Relaxed surfaces of VBO4 (P3121)

Miller indices refer to the conventional cell with roughly a = 4.8 Å, c = 10.6 Å. A slab's termination, or an adsorbate's site, needn't be the most stable one. Unless it was free, the lattice is the bulk crystal's, which may come from another functional.

A (10-10) slab (9 B, 36 O and 9 V atoms), relaxed in r2SCAN:
54
Lattice="4.8217 0 0 0 10.5995 0 0 0 30.26" pbc="T T F"
O 3.347 3.115 7.273
O 0.597 4.362 8.533
V 3.858 3.548 8.684
O 2.741 4.654 9.479
B 1.407 4.982 9.45
O 3.985 2.098 9.748
O 3.734 7.646 9.792
O 0.948 5.855 10.38
B 4.435 2.009 11.015
V 4.627 7.095 10.962
O 0.675 2.807 11.43
O 0.659 8.463 11.673
O 3.838 1.15 11.902
O 3.605 6.349 12.177
O 2.805 4.182 12.724
O 2.573 9.373 12.738
V 1.251 3.56 12.91
B 1.197 8.831 12.917
B 3.644 5.357 13.169
V 3.676 10.57 13.189
O 0.188 4.783 13.37
O 0.375 9.915 13.547
O 1.237 7.732 13.897
O 1.313 2.359 14.119
O 3.178 5.823 14.467
O 3.058 0.75 14.557
B 2.175 1.767 15.13
V 2.198 7.066 15.13
O 3.058 2.784 15.703
O 3.178 8.309 15.793
O 1.313 1.174 16.141
O 1.237 6.401 16.363
O 0.375 4.218 16.713
O 0.188 9.35 16.89
V 3.676 3.563 17.071
B 3.644 8.776 17.091
B 1.197 5.302 17.343
V 1.251 10.573 17.35
O 2.573 4.76 17.522
O 2.805 9.951 17.536
O 3.605 7.783 18.082
O 3.838 2.383 18.358
O 0.659 5.669 18.587
O 0.675 0.727 18.83
B 4.435 1.524 19.245
V 4.627 7.038 19.298
O 0.948 8.278 19.88
O 3.985 1.435 20.512
O 3.734 6.487 20.468
B 1.407 9.15 20.81
O 2.741 9.479 20.781
V 3.858 10.585 21.576
O 0.597 9.77 21.727
O 3.347 0.418 22.986

A (10-12) slab (12 B, 48 O and 12 V atoms), relaxed in r2SCAN:
72
Lattice="4.8217 0 0 0 13.4944 0 0 0 28.8468" pbc="T T F"
O 3.282 2.074 7.373
O 3.452 4.958 8.545
V 3.788 1.704 8.81
O 1.481 6.954 8.824
O 3.837 13.347 8.913
O 0.56 2.323 9.09
B 1.054 8.17 9.082
O 1.891 9.293 9.139
O 4.539 8.454 9.328
V 2.406 5.548 9.56
O 3.917 11.163 9.749
B 4.423 12.482 9.706
V 3.39 9.56 9.967
O 2.719 2.246 10.07
B 1.404 2.819 10.125
O 1.415 4.276 10.138
O 0.703 12.745 10.502
O 3.251 6.225 10.952
O 0.85 2.416 11.515
O 3.118 9.274 11.586
V 1.294 12.485 12.124
O 3.76 4.286 12.245
B 3.767 5.745 12.173
O 1.403 10.79 12.342
O 0.327 6.253 12.389
O 2.835 13.136 12.35
V 4.684 2.958 12.756
B 2.293 9.725 12.789
O 1.51 8.61 13.233
O 0.217 13.156 13.23
O 3.683 1.664 13.288
O 2.953 6.233 13.333
B 3.681 0.236 13.445
V 1.413 6.911 13.508
O 3.244 10.212 13.75
O 0.807 3.501 14.106
O 3.218 13.341 14.741
O 0.833 6.631 15.097
V 3.824 9.932 15.339
B 1.27 3.112 15.402
O 0.542 10.61 15.514
O 1.272 1.684 15.559
O 2.627 3.686 15.617
O 3.921 8.232 15.614
V 2.273 0.39 16.09
B 4.704 7.117 16.058
O 0.424 3.706 16.496
O 3.814 6.052 16.505
O 2.738 10.589 16.457
O 1.349 12.556 16.602
V 3.705 4.357 16.723
B 1.356 11.097 16.674
O 3.261 0.932 17.332
O 0.707 7.568 17.261
O 0.84 10.618 17.895
O 3.114 4.097 18.345
B 3.814 0.529 18.722
O 3.826 12.566 18.709
O 0.308 1.102 18.777
V 0.98 7.282 18.879
B 2.013 4.36 19.141
O 1.506 5.679 19.098
V 4.817 11.294 19.287
O 2.128 8.388 19.519
O 4.302 7.549 19.708
O 2.971 1.025 19.756
B 3.465 8.673 19.764
O 1.426 3.495 19.933
V 1.378 1.644 20.036
O 3.891 9.889 20.022
O 1.041 11.885 20.302
O 0.871 1.274 21.474

A (01-12) slab (12 B, 48 O and 12 V atoms), relaxed in r2SCAN:
72
Lattice="4.8217 0 0 0 13.4944 0 0 0 28.643" pbc="T T F"
O 1.229 1.476 7.396
O 1.275 10.569 8.117
V 1.355 1.303 8.955
O 0.715 5.104 9.112
O 3.208 12.173 9.121
O 2.869 7.023 9.161
O 3.011 1.022 9.424
B 3.699 8.123 9.425
V 2.197 10.8 9.372
O 0.343 0.007 9.516
O 0.228 7.819 9.519
O 3.276 9.349 9.61
B 3.76 13.336 9.746
O 0.775 2.833 9.75
B 0.162 3.992 9.792
V 1.339 6.543 9.807
O 3.857 4.238 10.561
O 1.235 10.863 10.829
O 3.611 13.123 11.31
O 1.459 6.295 11.452
B 1.23 10.757 12.229
V 3.662 3.965 12.298
O 0.729 1.247 12.434
O 3.104 7.72 12.397
O 2.565 2.726 12.631
O 0.352 9.589 12.605
V 4.582 13.327 12.647
B 2.268 6.586 12.709
O 2.567 10.424 12.812
O 0.366 3.588 12.896
O 0.764 11.954 12.899
O 3.111 5.425 12.972
B 1.216 2.377 13.159
V 3.645 9.173 13.161
O 1.332 6.794 13.775
O 3.63 0.041 14.065
O 1.219 2.162 14.578
O 3.743 8.903 14.868
V 1.235 6.524 15.482
B 3.627 13.32 15.484
O 3.175 3.742 15.745
O 0.7 10.272 15.671
O 2.777 12.108 15.747
O 0.156 5.273 15.831
B 4.678 9.111 15.934
V 2.171 2.37 15.996
O 2.763 6.108 16.038
O 0.154 12.971 16.012
O 3.14 0.955 16.209
O 0.693 7.977 16.246
V 1.251 11.732 16.345
B 3.64 4.94 16.414
O 3.87 9.402 17.191
O 1.201 2.574 17.333
O 3.646 4.834 17.814
O 1.446 11.459 18.082
V 3.75 9.154 18.836
B 1.349 2.361 18.897
B 2.573 11.705 18.851
O 3.186 12.864 18.893
O 0.865 6.348 19.033
O 2.753 2.196 19.127
O 2.639 7.878 19.124
O 0.6 1.181 19.219
B 1.288 7.574 19.218
V 4.608 4.897 19.271
O 0.797 3.524 19.522
O 0.458 8.674 19.482
O 3.126 10.593 19.531
V 3.766 0.9 19.688
O 3.685 5.127 20.526
O 3.64 0.727 21.247
